Relaxed surfaces of Th3P2Te (P-3m1)

Miller indices refer to the conventional cell with roughly a = 4.2 Å, c = 11.0 Å. A slab's termination, or an adsorbate's site, needn't be the most stable one. Unless it was free, the lattice is the bulk crystal's, which may come from another functional.

A (01-12) slab (6 P, 3 Te and 9 Th atoms), relaxed in RPBE:
18
Lattice="4.201 0 0 0 13.0646 0 0 0 22.0871" pbc="T T F"
Te 0 4.541 7.768
P 0 9.061 7.835
P 0 0.111 7.981
Th 2.101 7.142 8.084
Th 2.101 11.078 8.191
Th 2.101 2.052 8.364
Th 0 8.986 10.888
Th 0 0 11.044
Te 2.101 6.532 11.044
P 2.101 10.997 10.97
P 2.101 2.068 11.117
Th 0 4.078 11.199
Th 2.101 11.013 13.723
Th 2.101 1.986 13.896
Th 2.101 5.923 14.003
P 0 12.953 14.106
P 0 4.004 14.252
Te 0 8.524 14.319

A (01-12) slab with H added as an adsorbate (1 H, 12 P, 6 Te and 18 Th atoms), relaxed in RPBE with the first 22 atoms held:
37
Lattice="8.402 0 0 0 13.0646 0 0 0 22.0871" pbc="T T F"
Te 0 4.541 6.518
Te 4.201 4.541 6.518
P 0 9.061 6.585
P 4.201 9.061 6.585
P 0 0.111 6.731
P 4.201 0.111 6.731
Th 2.101 7.142 6.834
Th 6.302 7.142 6.834
Th 2.101 11.078 6.941
Th 6.302 11.078 6.941
Th 2.101 2.052 7.114
Th 6.302 2.052 7.114
Th 0 8.986 9.638
Th 4.201 8.986 9.638
P 2.101 10.997 9.72
P 6.302 10.997 9.72
Th 0 0 9.794
Th 4.201 0 9.794
Te 2.101 6.532 9.794
Te 6.302 6.532 9.794
P 2.101 2.068 9.867
P 6.302 2.068 9.867
Th 0 4.081 9.894
Th 4.201 4.072 9.892
Th 2.13 11.052 12.48
Th 6.272 11.052 12.48
Th 2.124 1.968 12.631
Th 6.278 1.968 12.631
P 0 3.853 12.84
Th 1.885 5.968 12.841
Th 6.517 5.968 12.841
P 4.201 4.124 12.93
P 0 12.969 12.851
P 4.201 12.99 12.878
Te 0 8.698 12.96
Te 4.201 8.52 13.063
H 0 6.11 14.165

A (01-12) slab with H added as an adsorbate (1 H, 12 P, 6 Te and 18 Th atoms), relaxed in RPBE with the first 22 atoms held:
37
Lattice="8.402 0 0 0 13.0646 0 0 0 22.0871" pbc="T T F"
Te 0 4.541 6.518
Te 4.201 4.541 6.518
P 0 9.061 6.585
P 4.201 9.061 6.585
P 0 0.111 6.731
P 4.201 0.111 6.731
Th 2.101 7.142 6.834
Th 6.302 7.142 6.834
Th 2.101 11.078 6.941
Th 6.302 11.078 6.941
Th 2.101 2.052 7.114
Th 6.302 2.052 7.114
Th 0 8.986 9.638
Th 4.201 8.986 9.638
P 2.101 10.997 9.72
P 6.302 10.997 9.72
Th 0 0 9.794
Th 4.201 0 9.794
Te 2.101 6.532 9.794
Te 6.302 6.532 9.794
P 2.101 2.068 9.867
P 6.302 2.068 9.867
Th 0.003 4.082 9.896
Th 4.198 4.082 9.896
Th 2.101 11.034 12.484
Th 6.302 11.019 12.485
Th 2.101 1.982 12.639
Th 6.302 1.992 12.648
Th 2.101 5.944 12.749
P 0.011 4.013 12.924
P 4.19 4.013 12.924
P 4.206 12.971 12.854
P 8.397 12.971 12.854
Th 6.302 5.989 12.967
Te 0.028 8.568 13.043
Te 4.173 8.568 13.043
H 6.302 6.072 15.079

A (01-12) slab with S added as an adsorbate (12 P, 1 S, 6 Te and 18 Th atoms), relaxed in RPBE with the first 22 atoms held:
37
Lattice="8.402 0 0 0 13.0646 0 0 0 22.0871" pbc="T T F"
Te 0 4.541 6.518
Te 4.201 4.541 6.518
P 0 9.061 6.585
P 4.201 9.061 6.585
P 0 0.111 6.731
P 4.201 0.111 6.731
Th 2.101 7.142 6.834
Th 6.302 7.142 6.834
Th 2.101 11.078 6.941
Th 6.302 11.078 6.941
Th 2.101 2.052 7.114
Th 6.302 2.052 7.114
Th 0 8.986 9.638
Th 4.201 8.986 9.638
P 2.101 10.997 9.72
P 6.302 10.997 9.72
Th 0 0 9.794
Th 4.201 0 9.794
Te 2.101 6.532 9.794
Te 6.302 6.532 9.794
P 2.101 2.068 9.867
P 6.302 2.068 9.867
Th 0 4.072 9.816
Th 4.201 4.073 9.894
Th 2.129 11.091 12.488
Th 6.272 11.09 12.488
Th 2.119 2.009 12.629
Th 6.282 2.009 12.629
P 0 3.898 12.68
P -0.001 13.011 12.845
P 4.201 4.147 12.933
Te 0 8.763 12.873
P 4.201 13.029 12.874
Th 1.891 6.008 13.006
Th 6.51 6.008 13.006
Te 4.201 8.568 13.067
S -0.001 6.093 14.975
